Relaxed surfaces of AgZnGaSe3 (Cm)

Miller indices refer to the conventional cell with roughly a = 13.7 Å, b = 4.1 Å, c = 6.0 Å, beta = 115.8°. A slab's termination, or an adsorbate's site, needn't be the most stable one. Unless it was free, the lattice is the bulk crystal's, which may come from another functional.

A (010) slab (6 Ag, 6 Ga, 18 Se and 6 Zn atoms), relaxed in r2SCAN+rVV10:
36
Lattice="5.9004 0 0 -0.0349 12.1524 0 0 0 24.3606" pbc="T T F"
Se 4.784 6.037 6.697
Se 4.3 9.859 7.041
Se 4.296 2.183 7.145
Ga 5.487 7.987 7.744
Zn 5.609 4.057 7.753
Ag 5.4 12.087 7.787
Ag 3.281 6.122 8.86
Ga 2.963 2.041 9.097
Zn 3.049 10.138 9.085
Se 1.717 12.146 9.099
Se 1.568 4.047 9.255
Se 1.437 8.131 9.278
Se 4.395 2.15 11.137
Se 4.4 9.983 11.141
Ag 0.008 12.151 11.086
Zn 0.09 4.093 11.228
Se 4.595 6.078 11.168
Ga -0.019 8.071 11.279
Ga 2.949 1.995 13.081
Zn 3.023 10.169 13.133
Se 1.662 0.002 13.193
Se 1.467 3.907 13.22
Se 1.427 8.226 13.224
Ag 2.975 6.074 13.274
Se 4.405 2.055 15.083
Se 4.501 10.123 15.106
Zn 0.116 4.062 15.276
Se 4.685 6.07 15.262
Ga -0.005 8.118 15.264
Ag 0.348 0.046 15.501
Ga 2.555 1.911 16.617
Ag 2.467 6.011 16.574
Zn 2.642 10.133 16.608
Se 1.328 8.259 17.215
Se 1.367 3.783 17.32
Se 1.816 12.113 17.664

A (112) slab (5 Ag, 5 Ga, 15 Se and 5 Zn atoms), relaxed in r2SCAN+rVV10 with the first 6 atoms held:
30
Lattice="7.0495 0 0 0.2321 9.9125 0 0 0 22.7972" pbc="T T F"
Ga 4.739 6.342 11.324
Se 7.003 7.154 11.288
Ag 2.334 3.021 11.362
Se 4.813 3.874 11.381
Zn 7.139 9.584 11.407
Se 2.147 0.405 11.509
Se 2.19 0.707 6.864
Se 0.373 7.364 7.166
Se 4.755 3.631 7.26
Ag 5.249 6.146 7.776
Zn 2.605 2.812 7.871
Ga 0.597 9.581 7.85
Ag 3.419 9.75 9.139
Ga 5.872 3.115 9.269
Se 1.076 3.965 9.273
Zn 1.179 6.434 9.271
Se 5.834 0.629 9.375
Se 3.509 7.096 9.437
Se 5.664 0.472 13.317
Se 3.566 7.058 13.377
Ga 3.636 9.52 13.375
Zn 5.845 2.887 13.492
Se 1.008 3.866 13.517
Ag 0.795 6.58 13.773
Ga 2.583 2.682 14.725
Zn 5.089 6.112 15.026
Ag 0.358 9.142 15.072
Se 2.453 0.425 15.438
Se 4.59 3.715 15.41
Se 6.914 6.909 16.168

A (001) slab (3 Ag, 3 Ga, 9 Se and 3 Zn atoms), relaxed in r2SCAN+rVV10 with the first 6 atoms held:
18
Lattice="3.9842 0 0 1.9921 6.7622 0 0 0 28.7823" pbc="T T F"
Se 1.992 3.351 12.502
Zn 1.992 5.737 12.808
Se 3.984 6.466 14.008
Ga 1.992 2.064 14.472
Se 3.984 2.573 15.84
Ag 3.984 5.158 16.281
Se 1.992 0.705 7.129
Zn 1.992 2.792 8.094
Se 3.984 3.961 8.708
Ga 3.984 6.351 9.136
Se 1.992 6.761 10.573
Ag 3.984 2.587 10.934
Se 1.992 5.877 17.894
Zn 3.984 1.511 18.042
Se 1.992 2.358 19.2
Ga 1.992 4.68 19.952
Ag 1.992 0.475 20.782
Se 3.984 4.85 21.415

A (100) slab (3 Ag, 3 Ga, 9 Se and 3 Zn atoms), relaxed in r2SCAN+rVV10 with the first 6 atoms held:
18
Lattice="3.9842 0 0 0 5.9004 0 0 0 30.6189" pbc="T T F"
Se 1.992 1.648 13.276
Ag 0 5.836 13.311
Ga 1.992 2.854 15.297
Se 0 4.306 15.44
Se 1.992 1.4 17.214
Zn 0 0.003 17.343
Se 0 4.783 7.04
Ag 1.992 3.331 7.758
Ga 0 5.771 9.14
Se 1.992 1.336 9.394
Se 0 4.376 11.148
Zn 1.992 2.976 11.233
Ag 1.992 2.889 19.341
Se 0 4.591 19.394
Ga 0 5.837 21.384
Se 1.992 1.348 21.487
Zn 1.992 3.316 22.785
Se 0 4.47 23.418
